Relaxed structures from a DFT study of an adlayer of NH3 on Co/Si-terminated CoSi(100)

They can include metastable forms and reference structures, such as a clean host or a free molecule. Learned potentials proposed many of the starting structures, and made any amorphous part.

A slab (Co48H3NSi48), relaxed in rev-vdW-DF2 with the first 48 atoms held:
100
Lattice="12.4992 0 0 -3.1248 9.3744 0 0 0 22.5" pbc="T T F"
Co 0 2.219 6
Co 6.25 2.219 6
Co 3.125 5.344 6
Co 9.374 5.344 6
Co 0 8.469 6
Co 6.25 8.469 6
Si 0.983 0 6.055
Si 7.232 0 6.055
Si 4.107 3.125 6.055
Si 10.357 3.125 6.055
Si 0.983 6.25 6.055
Si 7.232 6.25 6.055
Si 4.687 0.58 6.874
Si 10.937 0.58 6.874
Co 2.468 1.562 6.929
Co 8.718 1.562 6.929
Si 1.562 3.704 6.874
Si 7.812 3.704 6.874
Co -0.657 4.687 6.929
Co 5.593 4.687 6.929
Si -1.562 6.829 6.874
Si 4.687 6.829 6.874
Co 2.468 7.812 6.929
Co 8.718 7.812 6.929
Co 4.687 2.468 8.21
Co 10.937 2.468 8.21
Co 1.562 5.593 8.21
Co 7.812 5.593 8.21
Co -1.562 8.718 8.21
Co 4.687 8.718 8.21
Si 0.58 1.562 8.264
Si 6.829 1.562 8.264
Si 3.704 4.687 8.264
Si 9.954 4.687 8.264
Si 0.58 7.812 8.264
Si 6.829 7.812 8.264
Co 5.344 0 9.139
Co 11.594 0 9.139
Si 3.125 0.983 9.084
Si 9.374 0.983 9.084
Co 2.219 3.125 9.139
Co 8.469 3.125 9.139
Si 0 4.107 9.084
Si 6.25 4.107 9.084
Co -0.906 6.25 9.139
Co 5.344 6.25 9.139
Si 3.125 7.232 9.084
Si 9.374 7.232 9.084
Co 0.013 2.23 10.429
Co 6.262 2.215 10.427
Co 3.142 5.338 10.422
Co 9.387 5.34 10.425
Co 0.01 8.462 10.425
Co 6.261 8.466 10.426
Si 0.982 0 10.485
Si 4.111 3.122 10.494
Si 10.359 3.129 10.498
Si 0.987 6.246 10.483
Si 7.233 6.245 10.492
Si 4.108 9.372 10.493
Si 4.693 0.566 11.303
Si 10.94 0.573 11.305
Co 2.483 1.533 11.308
Co 8.733 1.536 11.315
Si 1.581 3.693 11.3
Si 7.82 3.693 11.305
Co -0.647 4.687 11.348
Co 5.615 4.659 11.314
Si -1.55 6.815 11.325
Si 4.695 6.817 11.305
Co 2.49 7.783 11.304
Co 8.729 7.789 11.301
Co 4.731 2.482 12.611
Co 10.979 2.484 12.616
Co 1.621 5.609 12.595
Co 7.867 5.615 12.615
Co -1.527 8.735 12.6
Co 4.729 8.736 12.612
Si 0.613 1.54 12.844
Si 6.851 1.534 12.844
Si 3.741 4.667 12.845
Si 9.984 4.662 12.846
Si 0.596 7.776 12.783
Si 6.854 7.8 12.838
Co 2.223 3.07 13.404
Co 8.458 3.071 13.411
Co 5.341 6.196 13.409
Si 9.442 7.209 13.443
Co 2.193 9.307 13.412
Co 8.46 9.325 13.414
Si 3.213 0.936 13.475
Si 9.468 0.943 13.482
Si 0.115 4.043 13.462
Si 6.348 4.07 13.478
Co -0.892 6.154 13.531
Si 3.219 7.19 13.475
N -0.631 6.51 15.514
H -0.828 7.495 15.717
H 0.34 6.324 15.783
H -1.236 5.939 16.111

A slab (Co48H3NSi48), relaxed in rev-vdW-DF2 with the first 48 atoms held:
100
Lattice="12.4992 0 0 -3.1248 9.3744 0 0 0 22.5" pbc="T T F"
Co 0 2.219 6
Co 6.25 2.219 6
Co 3.125 5.344 6
Co 9.374 5.344 6
Co 0 8.469 6
Co 6.25 8.469 6
Si 0.983 0 6.055
Si 7.232 0 6.055
Si 4.107 3.125 6.055
Si 10.357 3.125 6.055
Si 0.983 6.25 6.055
Si 7.232 6.25 6.055
Si 4.687 0.58 6.874
Si 10.937 0.58 6.874
Co 2.468 1.562 6.929
Co 8.718 1.562 6.929
Si 1.562 3.704 6.874
Si 7.812 3.704 6.874
Co -0.657 4.687 6.929
Co 5.593 4.687 6.929
Si -1.562 6.829 6.874
Si 4.687 6.829 6.874
Co 2.468 7.812 6.929
Co 8.718 7.812 6.929
Co 4.687 2.468 8.21
Co 10.937 2.468 8.21
Co 1.562 5.593 8.21
Co 7.812 5.593 8.21
Co -1.562 8.718 8.21
Co 4.687 8.718 8.21
Si 0.58 1.562 8.264
Si 6.829 1.562 8.264
Si 3.704 4.687 8.264
Si 9.954 4.687 8.264
Si 0.58 7.812 8.264
Si 6.829 7.812 8.264
Co 5.344 0 9.139
Co 11.594 0 9.139
Si 3.125 0.983 9.084
Si 9.374 0.983 9.084
Co 2.219 3.125 9.139
Co 8.469 3.125 9.139
Si 0 4.107 9.084
Si 6.25 4.107 9.084
Co -0.906 6.25 9.139
Co 5.344 6.25 9.139
Si 3.125 7.232 9.084
Si 9.374 7.232 9.084
Co 0.01 2.212 10.425
Co 6.261 2.216 10.426
Co 3.137 5.339 10.427
Co 9.387 5.355 10.429
Co 0.018 8.463 10.422
Co 6.263 8.465 10.425
Si 4.108 3.123 10.493
Si 10.357 3.125 10.485
Si 0.986 6.246 10.494
Si 7.234 6.254 10.498
Si -2.138 9.371 10.483
Si 4.108 9.369 10.492
Si 4.695 0.568 11.305
Si 10.949 0.566 11.325
Co 2.49 1.533 11.304
Co 8.729 1.539 11.301
Si 1.568 3.691 11.303
Si 7.815 3.697 11.305
Co -0.642 4.658 11.308
Co 5.609 4.661 11.315
Si -1.544 6.818 11.3
Si 4.695 6.818 11.305
Co 2.49 7.784 11.314
Co 8.727 7.812 11.348
Co 4.729 2.486 12.612
Co 10.972 2.486 12.6
Co 1.606 5.607 12.611
Co 7.855 5.609 12.616
Co -1.503 8.733 12.595
Co 4.742 8.74 12.615
Si 0.596 1.526 12.783
Si 6.854 1.55 12.838
Si 3.726 4.659 12.844
Si 9.988 4.665 12.845
Si 0.617 7.792 12.844
Si 6.86 7.787 12.846
Si 9.443 0.959 13.443
Co 2.193 3.058 13.412
Co 8.46 3.076 13.414
Co -0.902 6.194 13.405
Co 5.334 6.196 13.411
Co 2.217 9.321 13.409
Si 3.219 0.94 13.475
Si 0.089 4.061 13.475
Si 6.343 4.068 13.482
Si 3.223 7.194 13.478
Si 9.49 7.168 13.462
Co 8.483 9.28 13.531
N 11.873 0.26 15.514
H 11.644 1.237 15.725
H 0.354 0.107 15.77
H 8.17 9.039 16.113

A slab (Co48H12N4Si48), relaxed in rev-vdW-DF2 with the first 48 atoms held:
112
Lattice="12.4992 0 0 -3.1248 9.3744 0 0 0 22.5" pbc="T T F"
Co 0 2.219 6
Co 6.25 2.219 6
Co 3.125 5.344 6
Co 9.374 5.344 6
Co 0 8.469 6
Co 6.25 8.469 6
Si 0.983 0 6.055
Si 7.232 0 6.055
Si 4.107 3.125 6.055
Si 10.357 3.125 6.055
Si 0.983 6.25 6.055
Si 7.232 6.25 6.055
Si 4.687 0.58 6.874
Si 10.937 0.58 6.874
Co 2.468 1.562 6.929
Co 8.718 1.562 6.929
Si 1.562 3.704 6.874
Si 7.812 3.704 6.874
Co -0.657 4.687 6.929
Co 5.593 4.687 6.929
Si -1.562 6.829 6.874
Si 4.687 6.829 6.874
Co 2.468 7.812 6.929
Co 8.718 7.812 6.929
Co 4.687 2.468 8.21
Co 10.937 2.468 8.21
Co 1.562 5.593 8.21
Co 7.812 5.593 8.21
Co -1.562 8.718 8.21
Co 4.687 8.718 8.21
Si 0.58 1.562 8.264
Si 6.829 1.562 8.264
Si 3.704 4.687 8.264
Si 9.954 4.687 8.264
Si 0.58 7.812 8.264
Si 6.829 7.812 8.264
Co 5.344 0 9.139
Co 11.594 0 9.139
Si 3.125 0.983 9.084
Si 9.374 0.983 9.084
Co 2.219 3.125 9.139
Co 8.469 3.125 9.139
Si 0 4.107 9.084
Si 6.25 4.107 9.084
Co -0.906 6.25 9.139
Co 5.344 6.25 9.139
Si 3.125 7.232 9.084
Si 9.374 7.232 9.084
Co 0.015 2.207 10.419
Co 6.265 2.207 10.419
Co 3.132 5.348 10.428
Co 9.382 5.348 10.428
Co 0.018 8.472 10.424
Co 6.268 8.472 10.424
Si 4.111 3.116 10.474
Si 10.361 3.116 10.474
Si 0.984 6.255 10.491
Si 7.233 6.255 10.491
Si -2.135 9.371 10.489
Si 4.115 9.371 10.489
Si 4.708 0.557 11.32
Si 10.958 0.557 11.32
Co 2.478 1.563 11.334
Co 8.728 1.563 11.334
Si 1.564 3.688 11.322
Si 7.814 3.688 11.322
Co -0.641 4.654 11.293
Co 5.609 4.654 11.293
Si -1.546 6.815 11.301
Si 4.704 6.815 11.301
Co 2.475 7.804 11.351
Co 8.725 7.804 11.351
Co 4.736 2.469 12.589
Co 10.986 2.469 12.589
Co 1.576 5.593 12.609
Co 7.825 5.593 12.609
Co -1.509 8.719 12.605
Co 4.741 8.719 12.605
Si 0.603 1.53 12.794
Si 6.853 1.53 12.794
Si 3.715 4.647 12.751
Si 9.964 4.647 12.751
Si 0.603 7.767 12.865
Si 6.853 7.767 12.865
Si 3.202 0.922 13.443
Si 9.452 0.922 13.443
Co -0.936 6.171 13.428
Co 5.314 6.171 13.428
Co 2.223 3.038 13.532
Co 8.472 3.038 13.533
Si 0.04 4.053 13.466
Si 6.289 4.053 13.466
Si 3.22 7.141 13.465
Si 9.47 7.141 13.465
Co 2.231 9.276 13.516
Co 8.481 9.275 13.516
N 5.717 0.23 15.497
N 11.967 0.23 15.497
N 2.591 3.612 15.46
N 8.84 3.613 15.46
H 3.606 3.687 15.596
H 9.856 3.693 15.594
H 8.439 4.549 15.59
H 2.195 4.551 15.587
H 5.59 1.228 15.695
H 11.835 1.227 15.696
H -2.679 9.362 15.688
H 3.569 9.357 15.691
H 1.99 9.064 16.124
H 8.244 9.06 16.124
H 2.207 2.998 16.183
H 8.462 2.995 16.183

A slab (Co48H12N4Si48), relaxed in rev-vdW-DF2 with the first 48 atoms held:
112
Lattice="12.4992 0 0 -3.1248 9.3744 0 0 0 22.5" pbc="T T F"
Co 0 2.219 6
Co 6.25 2.219 6
Co 3.125 5.344 6
Co 9.374 5.344 6
Co 0 8.469 6
Co 6.25 8.469 6
Si 0.983 0 6.055
Si 7.232 0 6.055
Si 4.107 3.125 6.055
Si 10.357 3.125 6.055
Si 0.983 6.25 6.055
Si 7.232 6.25 6.055
Si 4.687 0.58 6.874
Si 10.937 0.58 6.874
Co 2.468 1.562 6.929
Co 8.718 1.562 6.929
Si 1.562 3.704 6.874
Si 7.812 3.704 6.874
Co -0.657 4.687 6.929
Co 5.593 4.687 6.929
Si -1.562 6.829 6.874
Si 4.687 6.829 6.874
Co 2.468 7.812 6.929
Co 8.718 7.812 6.929
Co 4.687 2.468 8.21
Co 10.937 2.468 8.21
Co 1.562 5.593 8.21
Co 7.812 5.593 8.21
Co -1.562 8.718 8.21
Co 4.687 8.718 8.21
Si 0.58 1.562 8.264
Si 6.829 1.562 8.264
Si 3.704 4.687 8.264
Si 9.954 4.687 8.264
Si 0.58 7.812 8.264
Si 6.829 7.812 8.264
Co 5.344 0 9.139
Co 11.594 0 9.139
Si 3.125 0.983 9.084
Si 9.374 0.983 9.084
Co 2.219 3.125 9.139
Co 8.469 3.125 9.139
Si 0 4.107 9.084
Si 6.25 4.107 9.084
Co -0.906 6.25 9.139
Co 5.344 6.25 9.139
Si 3.125 7.232 9.084
Si 9.374 7.232 9.084
Co 0.015 2.204 10.419
Co 6.267 2.224 10.423
Co 3.132 5.332 10.426
Co 9.389 5.346 10.421
Co 0.019 8.472 10.424
Co 6.258 8.471 10.429
Si 7.233 0.004 10.492
Si 4.113 3.122 10.488
Si 10.362 3.117 10.473
Si 0.982 6.244 10.485
Si 7.236 6.254 10.48
Si -2.133 9.37 10.488
Si 4.704 0.564 11.305
Si 10.955 0.557 11.317
Co 2.488 1.553 11.341
Co 8.72 1.564 11.343
Si 1.57 3.68 11.325
Si 7.827 3.692 11.315
Co -0.636 4.653 11.292
Co 5.596 4.689 11.333
Si -1.545 6.813 11.302
Si 4.688 6.816 11.32
Co 2.477 7.783 11.303
Co 8.729 7.803 11.339
Co 4.743 2.473 12.605
Co 10.986 2.467 12.585
Co 1.586 5.595 12.609
Co 7.847 5.596 12.591
Co -1.518 8.714 12.602
Co 4.715 8.723 12.613
Si 0.599 1.516 12.774
Si 3.708 4.647 12.779
Si 9.978 4.655 12.756
Si 6.842 7.764 12.774
Si 6.864 1.535 12.866
Si 0.602 7.779 12.859
Si 9.453 0.914 13.442
Si 6.322 4.046 13.442
Co -0.93 6.174 13.425
Co 2.214 9.315 13.421
Si 3.225 0.902 13.472
Co 2.211 3.018 13.524
Co 8.493 3.045 13.52
Si 0.046 4.055 13.465
Co 5.327 6.155 13.535
Si 9.462 7.142 13.473
Si 3.166 7.185 13.452
Co 8.461 9.273 13.528
N 12.075 0.306 15.485
N 2.599 3.47 15.485
N 8.871 3.506 15.466
N 5.66 6.707 15.48
H 12.042 1.324 15.607
H 3.612 3.383 15.625
H 9.878 3.402 15.639
H 2.327 4.446 15.646
H 8.641 4.495 15.613
H 6.672 6.712 15.646
H 5.312 7.667 15.584
H -2.582 9.371 15.634
H 8.357 2.94 16.146
H 2.128 2.882 16.177
H 5.213 6.123 16.193
H 8.358 9.247 16.198

A slab (Co48H12N4Si48), relaxed in rev-vdW-DF2 with the first 48 atoms held:
112
Lattice="12.4992 0 0 -3.1248 9.3744 0 0 0 22.5" pbc="T T F"
Co 0 2.219 6
Co 6.25 2.219 6
Co 3.125 5.344 6
Co 9.374 5.344 6
Co 0 8.469 6
Co 6.25 8.469 6
Si 0.983 0 6.055
Si 7.232 0 6.055
Si 4.107 3.125 6.055
Si 10.357 3.125 6.055
Si 0.983 6.25 6.055
Si 7.232 6.25 6.055
Si 4.687 0.58 6.874
Si 10.937 0.58 6.874
Co 2.468 1.562 6.929
Co 8.718 1.562 6.929
Si 1.562 3.704 6.874
Si 7.812 3.704 6.874
Co -0.657 4.687 6.929
Co 5.593 4.687 6.929
Si -1.562 6.829 6.874
Si 4.687 6.829 6.874
Co 2.468 7.812 6.929
Co 8.718 7.812 6.929
Co 4.687 2.468 8.21
Co 10.937 2.468 8.21
Co 1.562 5.593 8.21
Co 7.812 5.593 8.21
Co -1.562 8.718 8.21
Co 4.687 8.718 8.21
Si 0.58 1.562 8.264
Si 6.829 1.562 8.264
Si 3.704 4.687 8.264
Si 9.954 4.687 8.264
Si 0.58 7.812 8.264
Si 6.829 7.812 8.264
Co 5.344 0 9.139
Co 11.594 0 9.139
Si 3.125 0.983 9.084
Si 9.374 0.983 9.084
Co 2.219 3.125 9.139
Co 8.469 3.125 9.139
Si 0 4.107 9.084
Si 6.25 4.107 9.084
Co -0.906 6.25 9.139
Co 5.344 6.25 9.139
Si 3.125 7.232 9.084
Si 9.374 7.232 9.084
Co 0.014 2.207 10.419
Co 6.258 2.223 10.43
Co 3.136 5.349 10.43
Co 9.39 5.344 10.422
Co 0.017 8.457 10.419
Co 6.265 8.471 10.424
Si 7.236 0.004 10.483
Si 4.107 3.128 10.492
Si 10.363 3.119 10.474
Si 0.987 6.246 10.498
Si 7.237 6.254 10.481
Si -2.136 9.361 10.479
Si 4.694 0.564 11.323
Si 10.953 0.558 11.319
Co 2.488 1.532 11.291
Co 8.722 1.562 11.337
Si 1.568 3.689 11.307
Si 7.825 3.69 11.315
Co -0.629 4.652 11.303
Co 5.587 4.688 11.344
Si -1.543 6.809 11.3
Si 4.704 6.817 11.316
Co 2.469 7.812 11.342
Co 8.733 7.804 11.339
Co 4.713 2.471 12.616
Co 10.974 2.468 12.583
Co 1.594 5.592 12.627
Co 7.846 5.593 12.588
Co -1.511 8.713 12.597
Co 4.735 8.722 12.598
Si 9.974 4.644 12.748
Si 0.592 1.528 12.753
Si 6.847 1.523 12.792
Si 6.859 7.774 12.787
Si 3.718 4.645 12.863
Si 0.596 7.772 12.86
Si 3.165 0.933 13.445
Co 2.181 3.047 13.431
Si 6.321 4.035 13.441
Co -0.936 6.168 13.424
Si 3.201 7.167 13.431
Si 9.449 0.913 13.455
Co 8.473 3.04 13.537
Si 0.07 4.039 13.495
Co 5.352 6.159 13.523
Si 9.459 7.143 13.471
Co 2.223 9.279 13.524
Co 8.477 9.284 13.528
N 12.131 0.335 15.466
N 5.573 0.365 15.496
N 8.955 3.559 15.459
N 5.674 6.589 15.49
H 0.594 0.005 15.607
H 5.211 1.315 15.641
H -0.359 1.354 15.591
H 9.957 3.38 15.599
H 8.819 4.572 15.557
H 5.455 7.581 15.631
H 6.57 0.361 15.735
H 6.668 6.452 15.701
H 5.116 6.03 16.141
H 1.954 9.104 16.129
H 8.431 3.083 16.198
H 8.414 9.295 16.191

A slab (Co48H18N6Si48), relaxed in rev-vdW-DF2 with the first 48 atoms held:
120
Lattice="12.4992 0 0 -3.1248 9.3744 0 0 0 22.5" pbc="T T F"
Co 0 2.219 6
Co 6.25 2.219 6
Co 3.125 5.344 6
Co 9.374 5.344 6
Co 0 8.469 6
Co 6.25 8.469 6
Si 0.983 0 6.055
Si 7.232 0 6.055
Si 4.107 3.125 6.055
Si 10.357 3.125 6.055
Si 0.983 6.25 6.055
Si 7.232 6.25 6.055
Si 4.687 0.58 6.874
Si 10.937 0.58 6.874
Co 2.468 1.562 6.929
Co 8.718 1.562 6.929
Si 1.562 3.704 6.874
Si 7.812 3.704 6.874
Co -0.657 4.687 6.929
Co 5.593 4.687 6.929
Si -1.562 6.829 6.874
Si 4.687 6.829 6.874
Co 2.468 7.812 6.929
Co 8.718 7.812 6.929
Co 4.687 2.468 8.21
Co 10.937 2.468 8.21
Co 1.562 5.593 8.21
Co 7.812 5.593 8.21
Co -1.562 8.718 8.21
Co 4.687 8.718 8.21
Si 0.58 1.562 8.264
Si 6.829 1.562 8.264
Si 3.704 4.687 8.264
Si 9.954 4.687 8.264
Si 0.58 7.812 8.264
Si 6.829 7.812 8.264
Co 5.344 0 9.139
Co 11.594 0 9.139
Si 3.125 0.983 9.084
Si 9.374 0.983 9.084
Co 2.219 3.125 9.139
Co 8.469 3.125 9.139
Si 0 4.107 9.084
Si 6.25 4.107 9.084
Co -0.906 6.25 9.139
Co 5.344 6.25 9.139
Si 3.125 7.232 9.084
Si 9.374 7.232 9.084
Co 0.014 2.215 10.423
Co 6.264 2.215 10.423
Co 3.139 5.339 10.423
Co 9.389 5.339 10.423
Co 0.014 8.464 10.423
Co 6.264 8.464 10.423
Si 4.114 3.122 10.479
Si 10.363 3.122 10.479
Si 0.989 6.247 10.479
Si 7.238 6.247 10.479
Si -2.136 9.372 10.479
Si 4.114 9.372 10.479
Si 4.7 0.56 11.315
Si 10.949 0.56 11.315
Co 2.476 1.557 11.332
Co 8.726 1.557 11.332
Si 1.575 3.685 11.315
Si 7.825 3.685 11.315
Co -0.648 4.682 11.332
Co 5.601 4.682 11.332
Si -1.55 6.81 11.315
Si 4.7 6.81 11.315
Co 2.476 7.807 11.332
Co 8.726 7.807 11.332
Co 4.721 2.459 12.596
Co 10.97 2.459 12.596
Co 1.596 5.584 12.596
Co 7.846 5.584 12.596
Co -1.529 8.709 12.597
Co 4.721 8.709 12.596
Si 0.592 1.515 12.768
Si 6.842 1.515 12.768
Si 3.717 4.64 12.768
Si 9.967 4.64 12.768
Si 0.592 7.765 12.768
Si 6.842 7.765 12.768
Si 3.178 0.897 13.451
Si 9.427 0.897 13.451
Co 2.209 3.027 13.533
Co 8.459 3.027 13.533
Si 0.053 4.021 13.451
Si 6.303 4.021 13.451
Co -0.916 6.151 13.533
Co 5.334 6.151 13.533
Si 3.178 7.146 13.451
Si 9.428 7.146 13.451
Co 2.209 9.276 13.533
Co 8.459 9.276 13.533
N 5.768 0.402 15.477
N 12.017 0.403 15.477
N 2.641 3.529 15.476
N 8.891 3.529 15.476
N -0.48 6.65 15.477
N 5.769 6.651 15.477
H 0.532 0.299 15.608
H 6.784 0.304 15.605
H 5.536 1.394 15.603
H 11.791 1.397 15.599
H 3.654 3.418 15.612
H 9.903 3.418 15.612
H 2.422 4.525 15.595
H 8.672 4.526 15.595
H 0.535 6.552 15.604
H 6.783 6.55 15.606
H -0.711 7.643 15.604
H 5.54 7.644 15.602
H 2.152 2.996 16.202
H 8.401 2.997 16.202
H -0.957 6.106 16.202
H 5.289 6.109 16.202
H 2.167 9.232 16.201
H 8.409 9.239 16.201

A slab (Co48H18N6Si48), relaxed in rev-vdW-DF2 with the first 48 atoms held:
120
Lattice="12.4992 0 0 -3.1248 9.3744 0 0 0 22.5" pbc="T T F"
Co 0 2.219 6
Co 6.25 2.219 6
Co 3.125 5.344 6
Co 9.374 5.344 6
Co 0 8.469 6
Co 6.25 8.469 6
Si 0.983 0 6.055
Si 7.232 0 6.055
Si 4.107 3.125 6.055
Si 10.357 3.125 6.055
Si 0.983 6.25 6.055
Si 7.232 6.25 6.055
Si 4.687 0.58 6.874
Si 10.937 0.58 6.874
Co 2.468 1.562 6.929
Co 8.718 1.562 6.929
Si 1.562 3.704 6.874
Si 7.812 3.704 6.874
Co -0.657 4.687 6.929
Co 5.593 4.687 6.929
Si -1.562 6.829 6.874
Si 4.687 6.829 6.874
Co 2.468 7.812 6.929
Co 8.718 7.812 6.929
Co 4.687 2.468 8.21
Co 10.937 2.468 8.21
Co 1.562 5.593 8.21
Co 7.812 5.593 8.21
Co -1.562 8.718 8.21
Co 4.687 8.718 8.21
Si 0.58 1.562 8.264
Si 6.829 1.562 8.264
Si 3.704 4.687 8.264
Si 9.954 4.687 8.264
Si 0.58 7.812 8.264
Si 6.829 7.812 8.264
Co 5.344 0 9.139
Co 11.594 0 9.139
Si 3.125 0.983 9.084
Si 9.374 0.983 9.084
Co 2.219 3.125 9.139
Co 8.469 3.125 9.139
Si 0 4.107 9.084
Si 6.25 4.107 9.084
Co -0.906 6.25 9.139
Co 5.344 6.25 9.139
Si 3.125 7.232 9.084
Si 9.374 7.232 9.084
Co 0.015 2.215 10.423
Co 6.264 2.215 10.423
Co 3.139 5.34 10.423
Co 9.389 5.34 10.423
Co 0.014 8.464 10.423
Co 6.264 8.464 10.423
Si 4.114 3.122 10.479
Si 10.363 3.122 10.479
Si 0.989 6.247 10.479
Si 7.239 6.247 10.479
Si -2.136 9.372 10.479
Si 4.114 9.372 10.479
Si 4.7 0.561 11.315
Si 10.949 0.561 11.315
Co 2.477 1.558 11.332
Co 8.726 1.558 11.332
Si 1.575 3.686 11.315
Si 7.825 3.686 11.315
Co -0.648 4.682 11.332
Co 5.601 4.682 11.332
Si -1.55 6.811 11.315
Si 4.7 6.811 11.315
Co 2.477 7.807 11.332
Co 8.726 7.807 11.332
Co 4.721 2.46 12.596
Co 10.971 2.46 12.596
Co 1.596 5.585 12.596
Co 7.846 5.585 12.596
Co -1.529 8.709 12.596
Co 4.721 8.709 12.596
Si 0.592 1.516 12.768
Si 6.842 1.516 12.768
Si 3.717 4.641 12.768
Si 9.967 4.641 12.768
Si 0.592 7.766 12.768
Si 6.842 7.766 12.767
Si 3.178 0.898 13.451
Si 9.427 0.897 13.451
Co 2.209 3.028 13.533
Co 8.459 3.028 13.533
Si 0.053 4.022 13.451
Si 6.303 4.022 13.451
Co -0.916 6.153 13.533
Co 5.334 6.153 13.533
Si 3.178 7.147 13.451
Si 9.427 7.147 13.451
Co 2.209 9.277 13.533
Co 8.459 9.277 13.533
N 5.769 0.408 15.475
N 12.019 0.409 15.475
N 2.643 3.534 15.475
N 8.894 3.533 15.475
N -0.481 6.658 15.475
N 5.77 6.657 15.475
H 0.533 0.3 15.608
H 6.782 0.296 15.61
H 5.552 1.405 15.592
H 11.797 1.405 15.593
H 3.654 3.414 15.614
H 9.908 3.426 15.607
H 2.433 4.534 15.587
H 8.671 4.528 15.594
H 0.532 6.546 15.61
H 6.784 6.549 15.607
H -0.698 7.655 15.591
H 5.549 7.653 15.594
H 2.146 3.011 16.202
H 8.41 2.998 16.202
H -0.97 6.128 16.202
H 5.284 6.124 16.202
H 2.155 9.253 16.202
H 8.407 9.25 16.202
